Relaxed structures from a DFT study of Re on Ti's site in free-standing monolayer TiS3

They can include metastable forms and reference structures, such as a clean host or a free molecule. Learned potentials proposed many of the starting structures, and made any amorphous part.

A slab (ReS144Ti47, net moment 1 μB), relaxed in r2SCAN+rVV10:
192
Lattice="20.407 0 0 0 20.027 0 0 0 22" pbc="T T F"
S -0.001 1.489 8.126
S 0.001 18.52 8.126
S 3.417 1.479 8.16
S 6.808 1.477 8.192
S 10.203 1.474 8.202
S 13.598 1.477 8.192
S 16.988 1.479 8.159
S 0 3.524 8.179
S 3.411 3.514 8.169
S 6.808 3.511 8.196
S 10.203 3.508 8.201
S 13.598 3.511 8.194
S 16.995 3.515 8.167
S 0 6.489 8.196
S 3.395 6.483 8.203
S 6.799 6.484 8.196
S 10.203 6.483 8.196
S 13.608 6.484 8.196
S 17.011 6.482 8.204
S 0 8.523 8.208
S 3.396 8.516 8.201
S 6.8 8.518 8.198
S 10.203 8.517 8.196
S 13.607 8.518 8.198
S 17.011 8.516 8.199
S 0 11.485 8.209
S 3.395 11.493 8.2
S 6.8 11.49 8.199
S 10.203 11.491 8.197
S 13.607 11.491 8.198
S 17.011 11.492 8.201
S 0 13.519 8.196
S 3.395 13.527 8.205
S 6.799 13.525 8.197
S 10.203 13.526 8.197
S 13.608 13.525 8.197
S 17.011 13.526 8.204
S -0.001 16.484 8.18
S 3.41 16.495 8.169
S 6.808 16.498 8.196
S 10.202 16.501 8.202
S 13.597 16.497 8.195
S 16.994 16.494 8.169
S 3.419 18.53 8.161
S 6.809 18.532 8.193
S 10.204 18.535 8.202
S 13.599 18.532 8.192
S 16.989 18.529 8.159
Ti 1.712 2.483 9.639
Ti 18.693 2.483 9.638
Ti 1.712 17.526 9.639
Ti 18.694 17.526 9.638
Ti 5.11 2.493 9.688
Ti 8.506 2.491 9.703
Ti 11.9 2.492 9.702
Ti 15.296 2.493 9.687
Ti 1.698 7.501 9.704
Ti 5.102 7.5 9.699
Ti 8.503 7.5 9.697
Ti 11.904 7.5 9.697
Ti 15.305 7.501 9.699
Ti 18.708 7.501 9.704
Ti 1.698 12.508 9.704
Ti 5.102 12.508 9.7
Ti 8.503 12.508 9.698
Ti 11.904 12.508 9.698
Ti 15.305 12.508 9.699
Ti 18.708 12.508 9.704
Ti 5.11 17.516 9.688
Ti 8.506 17.517 9.703
Ti 11.901 17.517 9.703
Ti 15.296 17.515 9.687
S 1.706 20.018 10.513
S 18.698 20.018 10.509
S 1.681 4.97 10.597
S 5.096 4.99 10.587
S 8.502 4.994 10.592
S 11.905 4.994 10.592
S 15.31 4.99 10.587
S 18.725 4.97 10.596
S 1.698 10.004 10.6
S 5.098 10.004 10.594
S 8.501 10.004 10.591
S 11.905 10.004 10.591
S 15.309 10.004 10.594
S 18.709 10.004 10.6
S 1.681 15.039 10.597
S 5.097 15.018 10.588
S 8.502 15.015 10.593
S 11.905 15.015 10.592
S 15.31 15.018 10.588
S 18.725 15.038 10.597
S 5.101 20.018 10.577
S 8.498 20.018 10.602
S 11.905 20.018 10.601
S 15.305 20.018 10.577
S -0.002 2.383 11.428
S 3.377 2.484 11.437
S 17.029 2.484 11.437
S 3.377 17.524 11.438
S 17.029 17.524 11.437
S -0.002 17.625 11.428
S 6.792 2.489 11.465
S 10.203 2.491 11.473
S 13.615 2.49 11.464
S 0 7.496 11.477
S 3.397 7.493 11.467
S 6.8 7.498 11.465
S 10.203 7.499 11.465
S 13.606 7.498 11.465
S 17.009 7.493 11.467
S 0 12.513 11.477
S 3.397 12.515 11.468
S 6.8 12.511 11.466
S 10.203 12.51 11.466
S 13.606 12.511 11.466
S 17.009 12.515 11.468
S 6.792 17.519 11.466
S 10.203 17.518 11.473
S 13.615 17.519 11.465
Re 20.404 20.017 12.234
Ti 3.352 20.017 12.3
Ti 17.058 20.018 12.301
Ti -0.001 5.03 12.373
Ti 3.403 4.993 12.352
Ti 6.804 4.995 12.357
Ti 10.203 4.996 12.361
Ti 13.603 4.994 12.357
Ti 17.003 4.994 12.352
Ti 0 10.004 12.37
Ti 3.403 10.004 12.363
Ti 6.803 10.004 12.359
Ti 10.203 10.004 12.358
Ti 13.603 10.004 12.359
Ti 17.004 10.004 12.363
Ti 0 14.979 12.373
Ti 3.403 15.015 12.353
Ti 6.804 15.014 12.358
Ti 10.203 15.012 12.362
Ti 13.603 15.014 12.358
Ti 17.003 15.015 12.352
Ti 6.782 20.018 12.358
Ti 10.205 20.018 12.37
Ti 13.628 20.018 12.357
S 1.618 0.993 13.802
S 5.038 1.006 13.84
S 15.369 1.006 13.839
S 18.789 0.992 13.806
S 1.617 19.017 13.804
S 5.039 19.002 13.84
S 15.369 19.002 13.839
S 18.789 19.017 13.807
S 8.484 1.008 13.864
S 11.924 1.007 13.864
S 1.695 3.98 13.858
S 5.096 3.975 13.856
S 8.5 3.979 13.862
S 11.906 3.979 13.862
S 15.31 3.975 13.856
S 18.711 3.98 13.857
S 1.712 6.014 13.873
S 5.1 6.009 13.856
S 8.501 6.013 13.86
S 11.906 6.013 13.859
S 15.307 6.009 13.855
S 18.695 6.014 13.873
S 1.702 8.987 13.867
S 5.102 8.987 13.862
S 8.503 8.987 13.86
S 11.904 8.987 13.86
S 15.304 8.987 13.862
S 18.705 8.987 13.867
S 1.702 11.021 13.867
S 5.102 11.021 13.862
S 8.503 11.021 13.86
S 11.904 11.021 13.86
S 15.304 11.021 13.862
S 18.705 11.021 13.867
S 1.712 13.995 13.873
S 5.1 13.999 13.856
S 8.501 13.995 13.86
S 11.907 13.995 13.86
S 15.307 13.999 13.856
S 18.695 13.995 13.874
S 1.694 16.029 13.858
S 5.096 16.033 13.857
S 8.5 16.029 13.862
S 11.905 16.029 13.862
S 15.31 16.033 13.857
S 18.711 16.029 13.858
S 8.485 19.001 13.864
S 11.924 19.001 13.864

A slab (ReS144Ti47, net moment 3 μB), relaxed in r2SCAN+rVV10:
192
Lattice="20.407 0 0 0 20.027 0 0 0 22" pbc="T T F"
S 0.001 3.548 8.099
S 3.422 3.518 8.144
S 16.986 3.518 8.144
S 0.001 8.53 8.146
S 3.404 16.497 8.143
S 17.001 16.497 8.144
S 0 18.515 8.147
S 0 1.514 8.191
S 3.372 1.483 8.174
S 6.793 1.479 8.155
S 10.204 1.472 8.163
S 13.615 1.479 8.155
S 17.035 1.483 8.174
S 6.812 3.513 8.167
S 10.204 3.507 8.166
S 13.596 3.513 8.167
S 0 6.497 8.169
S 3.4 6.494 8.159
S 6.802 6.486 8.158
S 10.204 6.483 8.16
S 13.607 6.486 8.159
S 17.008 6.494 8.159
S 3.412 8.529 8.155
S 6.809 8.521 8.161
S 10.204 8.517 8.161
S 13.599 8.52 8.161
S 16.996 8.529 8.155
S 0 11.487 8.168
S 3.4 11.495 8.157
S 6.803 11.49 8.159
S 10.203 11.49 8.16
S 13.604 11.49 8.159
S 17.007 11.494 8.158
S 0 13.52 8.161
S 3.402 13.528 8.168
S 6.804 13.525 8.162
S 10.204 13.524 8.161
S 13.603 13.525 8.161
S 17.005 13.528 8.168
S -0.001 16.48 8.156
S 6.804 16.495 8.157
S 10.203 16.496 8.16
S 13.602 16.495 8.157
S 3.41 18.533 8.158
S 6.808 18.53 8.16
S 10.203 18.53 8.161
S 13.599 18.529 8.159
S 16.996 18.532 8.157
Ti 1.718 17.495 9.637
Ti 18.688 17.496 9.637
Ti 5.103 2.499 9.658
Ti 8.504 2.489 9.664
Ti 11.904 2.489 9.664
Ti 15.305 2.499 9.659
Ti 1.691 2.573 9.654
Ti 18.717 2.573 9.654
Ti 1.706 7.522 9.655
Ti 5.107 7.507 9.66
Ti 8.505 7.501 9.662
Ti 11.903 7.5 9.662
Ti 15.301 7.507 9.66
Ti 18.702 7.522 9.655
Ti 1.703 12.505 9.663
Ti 5.106 12.506 9.662
Ti 8.505 12.507 9.662
Ti 11.902 12.506 9.662
Ti 15.3 12.506 9.662
Ti 18.704 12.505 9.663
Ti 5.115 17.507 9.658
Ti 8.507 17.511 9.663
Ti 11.899 17.511 9.663
Ti 15.291 17.506 9.658
S 1.713 5.028 10.546
S 18.695 5.028 10.547
S 5.088 20.018 10.543
S 15.318 20.017 10.543
S 5.104 4.998 10.555
S 8.504 4.994 10.556
S 11.904 4.994 10.556
S 15.304 4.998 10.555
S 1.703 10.01 10.556
S 5.104 10.006 10.556
S 8.504 10.004 10.556
S 11.904 10.004 10.556
S 15.303 10.006 10.556
S 18.704 10.01 10.556
S 1.695 15.007 10.566
S 5.103 15.011 10.556
S 8.503 15.014 10.557
S 11.903 15.014 10.557
S 15.304 15.011 10.556
S 18.712 15.007 10.566
S 1.643 19.98 10.57
S 8.496 20.017 10.557
S 11.911 20.017 10.557
S 18.763 19.98 10.57
S 3.394 2.49 11.42
S 6.798 2.488 11.432
S 10.204 2.49 11.434
S 13.61 2.488 11.432
S 17.014 2.49 11.42
S 0.001 2.626 11.395
S 0 7.517 11.422
S 3.404 7.507 11.428
S 6.804 7.501 11.429
S 10.204 7.5 11.43
S 13.604 7.5 11.43
S 17.004 7.507 11.428
S 0 12.503 11.436
S 3.404 12.507 11.431
S 6.804 12.508 11.43
S 10.203 12.509 11.431
S 13.603 12.508 11.43
S 17.003 12.507 11.431
S 0 17.471 11.422
S 3.399 17.505 11.422
S 6.801 17.518 11.432
S 10.203 17.52 11.435
S 13.605 17.518 11.432
S 17.007 17.505 11.422
Ti 6.808 0.001 12.325
Ti 10.203 0.003 12.328
Ti 13.599 0.001 12.324
Ti 0.001 5.033 12.313
Ti 3.406 5.008 12.323
Ti 6.806 5.002 12.322
Ti 10.204 5.001 12.324
Ti 13.602 5.002 12.323
Ti 17.002 5.008 12.323
Ti 0 10.002 12.324
Ti 3.406 10.004 12.325
Ti 6.806 10.005 12.324
Ti 10.204 10.005 12.324
Ti 13.602 10.005 12.324
Ti 17.002 10.004 12.324
Ti 0 14.955 12.346
Ti 3.411 14.993 12.325
Ti 6.808 15.009 12.326
Ti 10.203 15.012 12.327
Ti 13.599 15.009 12.325
Ti 16.996 14.993 12.325
Re -0.001 19.735 12.292
Ti 3.424 19.983 12.291
Ti 16.983 19.983 12.291
S 1.576 0.947 13.665
S 18.831 0.945 13.666
S 5.023 0.995 13.834
S 8.483 1.013 13.837
S 11.923 1.013 13.837
S 15.383 0.995 13.833
S 1.703 3.989 13.818
S 5.109 3.979 13.816
S 8.505 3.983 13.823
S 11.902 3.983 13.823
S 15.299 3.979 13.816
S 18.704 3.988 13.818
S 1.708 6.023 13.829
S 5.104 6.013 13.829
S 8.503 6.017 13.826
S 11.905 6.017 13.826
S 15.305 6.013 13.83
S 18.702 6.022 13.829
S 1.702 8.986 13.825
S 5.105 8.984 13.823
S 8.504 8.988 13.826
S 11.903 8.988 13.826
S 15.302 8.984 13.823
S 18.705 8.986 13.825
S 1.701 11.02 13.823
S 5.102 11.018 13.828
S 8.503 11.022 13.826
S 11.904 11.022 13.826
S 15.306 11.018 13.828
S 18.707 11.019 13.823
S 5.113 13.984 13.825
S 8.506 13.993 13.827
S 11.901 13.993 13.827
S 15.293 13.984 13.825
S 1.695 16.011 13.817
S 5.093 16.018 13.832
S 8.5 16.028 13.831
S 11.906 16.028 13.83
S 15.313 16.017 13.832
S 18.711 16.01 13.817
S 5.118 18.988 13.81
S 8.505 19.005 13.819
S 11.902 19.004 13.819
S 15.289 18.988 13.81
S 1.716 13.977 13.854
S 18.69 13.977 13.854
S 1.737 18.963 13.901
S 18.669 18.961 13.899

A slab (ReS144Ti47, charge +1), relaxed in HSE06:
192
Lattice="20.373 0 0 0 20.0266 0 0 0 22" pbc="T T F"
S 0 1.489 8.146
S 0.001 18.519 8.146
S 3.414 1.485 8.178
S 6.798 1.483 8.21
S 10.187 1.48 8.219
S 13.576 1.483 8.21
S 16.959 1.485 8.178
S 0 3.513 8.206
S 3.403 3.509 8.191
S 6.797 3.507 8.214
S 10.187 3.505 8.219
S 13.576 3.507 8.214
S 16.969 3.509 8.191
S 0 6.494 8.219
S 3.39 6.488 8.225
S 6.788 6.49 8.216
S 10.187 6.489 8.216
S 13.586 6.49 8.216
S 16.984 6.488 8.225
S 0 8.518 8.23
S 3.389 8.511 8.222
S 6.788 8.514 8.219
S 10.187 8.513 8.217
S 13.585 8.514 8.218
S 16.984 8.511 8.222
S 0 11.491 8.231
S 3.389 11.498 8.222
S 6.788 11.495 8.219
S 10.186 11.496 8.217
S 13.585 11.495 8.219
S 16.984 11.498 8.222
S 0 13.514 8.219
S 3.39 13.521 8.226
S 6.788 13.519 8.216
S 10.187 13.519 8.216
S 13.586 13.519 8.216
S 16.984 13.521 8.225
S 0.001 16.496 8.206
S 3.403 16.5 8.191
S 6.797 16.501 8.215
S 10.186 16.504 8.219
S 13.576 16.501 8.214
S 16.969 16.5 8.191
S 3.414 18.524 8.18
S 6.797 18.525 8.21
S 10.187 18.528 8.219
S 13.576 18.525 8.211
S 16.959 18.524 8.179
Ti 1.711 2.476 9.645
Ti 18.661 2.476 9.644
Ti 1.711 17.533 9.646
Ti 18.662 17.533 9.644
Ti 5.104 2.494 9.69
Ti 8.493 2.493 9.704
Ti 11.881 2.493 9.704
Ti 15.269 2.493 9.691
Ti 1.696 7.501 9.709
Ti 5.094 7.501 9.704
Ti 8.489 7.501 9.701
Ti 11.884 7.501 9.701
Ti 15.279 7.501 9.704
Ti 18.677 7.501 9.709
Ti 1.696 12.508 9.709
Ti 5.094 12.508 9.704
Ti 8.489 12.508 9.701
Ti 11.884 12.508 9.701
Ti 15.279 12.508 9.704
Ti 18.677 12.508 9.709
Ti 5.104 17.515 9.691
Ti 8.493 17.516 9.704
Ti 11.881 17.516 9.704
Ti 15.269 17.515 9.691
S 1.716 20.018 10.518
S 18.656 20.018 10.516
S 1.677 4.969 10.605
S 5.088 4.989 10.593
S 8.488 4.993 10.596
S 11.885 4.993 10.596
S 15.285 4.989 10.593
S 18.696 4.969 10.605
S 1.695 10.004 10.609
S 5.09 10.004 10.601
S 8.488 10.004 10.598
S 11.885 10.004 10.597
S 15.283 10.004 10.601
S 18.678 10.004 10.609
S 1.678 15.04 10.605
S 5.088 15.019 10.593
S 8.488 15.015 10.596
S 11.885 15.015 10.596
S 15.285 15.02 10.593
S 18.696 15.039 10.605
S 5.1 20.018 10.58
S 8.488 20.018 10.604
S 11.885 20.018 10.604
S 15.274 20.018 10.581
S -0.001 2.368 11.424
S 3.374 2.483 11.431
S 16.999 2.482 11.431
S 3.374 17.526 11.431
S 17 17.526 11.431
S -0.001 17.64 11.424
S 6.782 2.49 11.456
S 10.187 2.492 11.464
S 13.591 2.49 11.457
S 0 7.496 11.474
S 3.393 7.492 11.463
S 6.79 7.497 11.46
S 10.187 7.499 11.459
S 13.583 7.497 11.46
S 16.98 7.492 11.462
S 0 12.513 11.474
S 3.393 12.516 11.463
S 6.79 12.511 11.46
S 10.187 12.51 11.459
S 13.583 12.511 11.46
S 16.98 12.516 11.463
S 6.783 17.518 11.457
S 10.187 17.517 11.464
S 13.591 17.518 11.457
Re -0.002 20.018 12.232
Ti 3.399 4.994 12.349
Ti 16.974 4.994 12.349
Ti 3.399 15.015 12.349
Ti 16.974 15.015 12.349
Ti 3.358 20.019 12.294
Ti 17.019 20.017 12.295
Ti 0 5.037 12.374
Ti 6.794 4.994 12.353
Ti 10.187 4.996 12.356
Ti 13.579 4.994 12.353
Ti 0 10.004 12.37
Ti 3.398 10.004 12.362
Ti 6.793 10.004 12.356
Ti 10.187 10.004 12.355
Ti 13.58 10.004 12.356
Ti 16.975 10.004 12.361
Ti 0 14.973 12.373
Ti 6.794 15.014 12.353
Ti 10.187 15.012 12.356
Ti 13.579 15.014 12.353
Ti 6.776 20.018 12.352
Ti 10.187 20.018 12.363
Ti 13.599 20.018 12.351
S 1.615 0.986 13.781
S 5.036 1.002 13.816
S 8.473 1.003 13.842
S 11.901 1.003 13.842
S 15.338 1.001 13.816
S 18.757 0.987 13.782
S 1.69 3.988 13.837
S 5.088 3.979 13.835
S 8.487 3.984 13.84
S 11.886 3.984 13.84
S 15.285 3.979 13.834
S 18.682 3.989 13.838
S 5.092 6.003 13.835
S 8.487 6.008 13.838
S 11.887 6.008 13.838
S 15.282 6.003 13.835
S 1.7 8.992 13.85
S 5.095 8.992 13.844
S 8.489 8.992 13.84
S 11.884 8.992 13.84
S 15.279 8.992 13.843
S 5.095 11.016 13.844
S 8.489 11.016 13.84
S 11.884 11.016 13.84
S 15.279 11.016 13.844
S 18.674 11.016 13.85
S 5.092 14.005 13.835
S 8.487 14.001 13.839
S 11.887 14.001 13.838
S 15.282 14.005 13.835
S 1.691 16.02 13.839
S 5.088 16.029 13.835
S 8.487 16.025 13.84
S 11.886 16.025 13.84
S 15.285 16.029 13.834
S 18.681 16.021 13.838
S 1.615 19.022 13.779
S 5.036 19.007 13.815
S 8.473 19.006 13.842
S 11.901 19.006 13.841
S 15.337 19.007 13.815
S 18.758 19.023 13.784
S 1.712 6.011 13.854
S 18.662 6.013 13.854
S 18.673 8.993 13.85
S 1.7 11.016 13.85
S 1.712 13.996 13.853
S 18.662 13.997 13.854

A slab (ReS144Ti47, net moment 1 μB), relaxed in HSE06:
192
Lattice="20.373 0 0 0 20.0266 0 0 0 22" pbc="T T F"
S 0 1.49 8.144
S 0 18.519 8.145
S 3.412 1.484 8.177
S 6.797 1.483 8.208
S 10.186 1.48 8.217
S 13.576 1.483 8.209
S 16.96 1.484 8.177
S 0 3.515 8.206
S 3.402 3.51 8.19
S 6.796 3.508 8.211
S 10.186 3.505 8.216
S 13.577 3.508 8.212
S 16.97 3.51 8.19
S 0 6.495 8.216
S 3.389 6.487 8.224
S 6.788 6.489 8.216
S 10.186 6.489 8.215
S 13.585 6.489 8.216
S 16.983 6.487 8.224
S 0 8.519 8.23
S 3.389 8.512 8.221
S 6.788 8.514 8.218
S 10.186 8.514 8.216
S 13.585 8.514 8.218
S 16.984 8.512 8.221
S 0 11.491 8.229
S 3.389 11.497 8.221
S 6.788 11.494 8.218
S 10.186 11.495 8.217
S 13.585 11.494 8.218
S 16.984 11.497 8.222
S 0 13.515 8.218
S 3.389 13.521 8.224
S 6.787 13.519 8.216
S 10.186 13.52 8.216
S 13.585 13.519 8.216
S 16.983 13.521 8.224
S 0.001 16.494 8.206
S 3.402 16.499 8.191
S 6.796 16.5 8.212
S 10.186 16.503 8.217
S 13.577 16.5 8.212
S 16.97 16.498 8.191
S 3.412 18.524 8.178
S 6.797 18.525 8.208
S 10.186 18.528 8.217
S 13.576 18.525 8.209
S 16.96 18.524 8.178
Ti 1.711 2.477 9.648
Ti 18.662 2.477 9.647
Ti 1.71 17.532 9.649
Ti 18.662 17.531 9.647
Ti 5.103 2.494 9.691
Ti 8.492 2.493 9.704
Ti 11.881 2.493 9.704
Ti 15.27 2.494 9.691
Ti 1.695 7.501 9.71
Ti 5.093 7.501 9.705
Ti 8.489 7.501 9.703
Ti 11.884 7.501 9.703
Ti 15.28 7.501 9.705
Ti 18.677 7.501 9.71
Ti 1.696 12.508 9.711
Ti 5.093 12.508 9.705
Ti 8.489 12.508 9.703
Ti 11.884 12.508 9.703
Ti 15.28 12.508 9.705
Ti 18.677 12.508 9.711
Ti 5.102 17.514 9.691
Ti 8.492 17.515 9.704
Ti 11.881 17.515 9.705
Ti 15.27 17.514 9.692
S 1.714 20.018 10.521
S 18.657 20.018 10.518
S 1.678 4.969 10.605
S 5.088 4.99 10.593
S 8.488 4.994 10.596
S 11.885 4.994 10.596
S 15.284 4.99 10.593
S 18.695 4.969 10.605
S 1.695 10.004 10.608
S 5.089 10.004 10.601
S 8.487 10.004 10.598
S 11.885 10.004 10.598
S 15.284 10.004 10.601
S 18.678 10.004 10.608
S 1.679 15.04 10.606
S 5.088 15.018 10.594
S 8.488 15.015 10.597
S 11.885 15.015 10.597
S 15.284 15.018 10.594
S 18.695 15.039 10.605
S 5.099 20.018 10.579
S 8.487 20.017 10.602
S 11.885 20.017 10.602
S 15.274 20.018 10.58
S -0.001 2.37 11.424
S 3.377 2.482 11.431
S 16.996 2.482 11.431
S 3.377 17.527 11.432
S 16.997 17.527 11.432
S -0.001 17.638 11.425
S 6.783 2.49 11.455
S 10.186 2.491 11.463
S 13.589 2.49 11.456
S 0 7.497 11.473
S 3.393 7.493 11.462
S 6.789 7.498 11.46
S 10.186 7.499 11.459
S 13.583 7.498 11.46
S 16.98 7.493 11.462
S 0 12.512 11.473
S 3.393 12.516 11.463
S 6.789 12.511 11.46
S 10.186 12.51 11.459
S 13.583 12.511 11.46
S 16.98 12.516 11.463
S 6.783 17.519 11.456
S 10.187 17.518 11.463
S 13.59 17.519 11.456
Re 20.37 20.017 12.236
Ti 3.398 4.995 12.347
Ti 16.975 4.995 12.347
Ti 3.398 15.014 12.348
Ti 16.975 15.013 12.348
Ti 3.361 20.019 12.292
Ti 6.777 20.018 12.348
Ti 13.597 20.018 12.348
Ti 17.016 20.017 12.293
Ti 0 5.038 12.371
Ti 6.793 4.994 12.351
Ti 10.186 4.996 12.354
Ti 13.58 4.994 12.351
Ti 0 10.004 12.368
Ti 3.397 10.004 12.36
Ti 6.792 10.004 12.354
Ti 10.186 10.004 12.353
Ti 13.581 10.004 12.354
Ti 16.975 10.004 12.36
Ti 0 14.972 12.371
Ti 6.793 15.014 12.352
Ti 10.187 15.013 12.354
Ti 13.58 15.014 12.351
Ti 10.187 20.018 12.359
S 1.617 0.986 13.782
S 5.038 1.003 13.815
S 8.473 1.004 13.84
S 11.9 1.003 13.84
S 15.336 1.002 13.815
S 18.755 0.988 13.783
S 1.69 3.988 13.839
S 5.087 3.98 13.837
S 8.486 3.983 13.841
S 11.886 3.983 13.841
S 15.285 3.98 13.836
S 18.682 3.989 13.84
S 5.093 6.005 13.836
S 8.487 6.008 13.838
S 11.886 6.008 13.839
S 15.28 6.004 13.836
S 1.699 8.991 13.85
S 5.094 8.992 13.844
S 8.489 8.992 13.841
S 11.884 8.992 13.841
S 15.279 8.992 13.844
S 5.094 11.017 13.844
S 8.489 11.017 13.841
S 11.884 11.017 13.841
S 15.279 11.017 13.844
S 5.093 14.004 13.837
S 8.487 14 13.839
S 11.886 14 13.839
S 15.28 14.004 13.836
S 1.69 16.02 13.842
S 5.088 16.029 13.837
S 8.487 16.025 13.842
S 11.886 16.025 13.842
S 15.286 16.029 13.837
S 18.682 16.02 13.84
S 1.617 19.021 13.779
S 5.038 19.007 13.814
S 8.473 19.005 13.84
S 11.9 19.005 13.84
S 15.334 19.006 13.814
S 18.755 19.022 13.786
S 1.712 6.012 13.856
S 18.661 6.014 13.856
S 18.674 8.992 13.85
S 1.699 11.016 13.851
S 18.674 11.017 13.85
S 1.712 13.995 13.855
S 18.662 13.996 13.856

A slab (ReS144Ti47, charge -1), relaxed in r2SCAN+rVV10:
192
Lattice="20.407 0 0 0 20.027 0 0 0 22" pbc="T T F"
S 16.965 18.489 7.84
S 0.031 1.475 7.922
S 10.208 1.482 7.943
S 13.61 1.484 7.922
S 17.002 1.509 7.877
S 13.59 3.52 7.923
S 16.996 3.546 7.907
S 16.97 16.45 7.871
S 0.021 16.492 7.915
S 13.57 16.484 7.912
S 0.015 18.531 7.914
S 10.183 18.528 7.946
S 13.58 18.52 7.914
S 3.409 1.455 8.018
S 6.799 1.476 7.98
S 0.02 3.513 7.974
S 3.388 3.489 7.991
S 6.783 3.511 7.982
S 10.189 3.517 7.951
S 0.003 6.477 7.979
S 3.39 6.467 8.001
S 6.786 6.481 7.982
S 10.191 6.483 7.966
S 13.602 6.482 7.959
S 17.013 6.481 7.967
S 0.002 8.514 7.992
S 3.386 8.503 7.987
S 6.783 8.517 7.985
S 10.19 8.518 7.968
S 13.603 8.517 7.96
S 17.016 8.516 7.974
S 0.005 11.487 7.976
S 3.392 11.496 7.992
S 6.78 11.498 7.981
S 10.182 11.486 7.965
S 13.593 11.477 7.951
S 17.011 11.47 7.96
S 0.002 13.523 7.974
S 3.391 13.533 7.983
S 6.785 13.534 7.983
S 10.19 13.522 7.962
S 13.6 13.512 7.95
S 17.01 13.505 7.954
S 3.398 16.51 7.998
S 6.771 16.512 7.986
S 10.174 16.492 7.952
S 3.398 18.546 7.986
S 6.775 18.546 7.994
Ti 18.668 17.504 9.334
Ti 11.91 2.493 9.439
Ti 15.311 2.496 9.413
Ti 18.69 2.476 9.387
Ti 11.897 17.512 9.435
Ti 15.295 17.502 9.395
Ti 1.682 2.45 9.494
Ti 5.095 2.487 9.501
Ti 8.505 2.494 9.462
Ti 1.691 7.487 9.499
Ti 5.087 7.494 9.494
Ti 8.491 7.498 9.476
Ti 11.899 7.498 9.462
Ti 15.307 7.494 9.462
Ti 18.711 7.489 9.482
Ti 1.692 12.517 9.489
Ti 5.086 12.521 9.493
Ti 8.489 12.512 9.475
Ti 11.896 12.502 9.456
Ti 15.302 12.495 9.45
Ti 18.708 12.503 9.468
Ti 1.688 17.541 9.469
Ti 5.076 17.538 9.513
Ti 8.491 17.521 9.466
S 18.599 20.011 10.129
S 11.899 4.997 10.344
S 15.307 4.992 10.337
S 11.895 15.004 10.336
S 15.299 14.998 10.318
S 18.713 15.009 10.331
S 8.535 20.018 10.346
S 11.918 20.014 10.323
S 15.297 20.012 10.28
S 5.094 0 10.414
S 1.675 4.956 10.396
S 5.084 4.994 10.389
S 8.492 4.999 10.365
S 18.726 4.974 10.365
S 1.693 10.003 10.38
S 5.088 10.009 10.378
S 8.49 10.005 10.367
S 11.896 10 10.355
S 15.303 9.996 10.355
S 18.709 10 10.371
S 1.68 15.041 10.374
S 5.083 15.031 10.384
S 8.489 15.012 10.363
S 1.661 20.014 10.405
S 17.016 17.502 11.145
S 6.822 2.498 11.239
S 10.225 2.496 11.213
S 13.631 2.494 11.19
S 17.03 2.483 11.177
S 6.795 7.501 11.249
S 10.2 7.499 11.231
S 13.602 7.496 11.224
S 17.002 7.489 11.234
S 6.793 12.516 11.248
S 10.199 12.506 11.229
S 13.601 12.501 11.216
S 16.998 12.502 11.22
S 20.4 12.519 11.248
S 6.806 17.518 11.248
S 10.215 17.506 11.214
S 13.622 17.503 11.181
S 20.336 17.577 11.184
S 20.382 2.335 11.257
S 3.398 2.504 11.272
S 3.388 7.498 11.26
S 20.398 7.489 11.26
S 3.386 12.528 11.257
S 3.363 17.55 11.277
Re 20.152 19.919 11.913
Ti 17.101 20.007 12.036
Ti 6.792 4.987 12.142
Ti 10.202 4.986 12.118
Ti 13.606 4.98 12.103
Ti 17.006 4.971 12.105
Ti 3.39 10.012 12.145
Ti 6.793 10.009 12.137
Ti 10.197 10.003 12.124
Ti 13.6 9.999 12.117
Ti 17.001 9.998 12.125
Ti 20.402 10.005 12.144
Ti 6.793 15.029 12.139
Ti 10.203 15.014 12.114
Ti 13.604 15.013 12.091
Ti 16.999 15.017 12.081
Ti 20.393 15.038 12.133
Ti 3.38 15.071 12.149
Ti 6.849 20.002 12.109
Ti 10.262 20 12.099
Ti 13.684 20.008 12.071
Ti 3.376 4.972 12.169
Ti 20.402 4.973 12.168
Ti 3.405 0.124 12.273
S 1.433 19.452 13.536
S 18.806 0.932 13.595
S 8.638 1.002 13.596
S 11.997 0.997 13.581
S 15.392 0.996 13.571
S 18.671 3.942 13.621
S 8.491 3.971 13.634
S 11.895 3.963 13.61
S 15.289 3.956 13.604
S 1.685 6.016 13.624
S 5.102 6.009 13.644
S 8.516 6.007 13.628
S 11.917 5.998 13.613
S 15.308 5.992 13.605
S 18.685 5.979 13.649
S 5.095 8.997 13.646
S 8.498 8.988 13.631
S 11.898 8.982 13.621
S 15.296 8.983 13.626
S 18.694 8.975 13.626
S 1.691 11.049 13.625
S 5.097 11.033 13.64
S 8.504 11.023 13.632
S 11.903 11.018 13.623
S 15.297 11.02 13.619
S 18.694 11.012 13.647
S 5.077 14.032 13.644
S 8.499 14.002 13.627
S 11.908 13.997 13.606
S 15.304 14.006 13.596
S 18.682 13.988 13.589
S 8.517 16.037 13.626
S 11.913 16.033 13.602
S 15.301 16.042 13.578
S 18.677 16.023 13.629
S 1.67 16.132 13.608
S 5.108 16.069 13.639
S 18.673 18.949 13.565
S 8.511 19.003 13.637
S 11.94 18.994 13.599
S 15.34 18.994 13.57
S 5.385 1.035 13.666
S 1.668 3.955 13.685
S 5.077 3.972 13.663
S 1.691 9.011 13.669
S 1.675 14.089 13.671
S 5.062 19.06 13.7
S 2.366 1.146 14.16
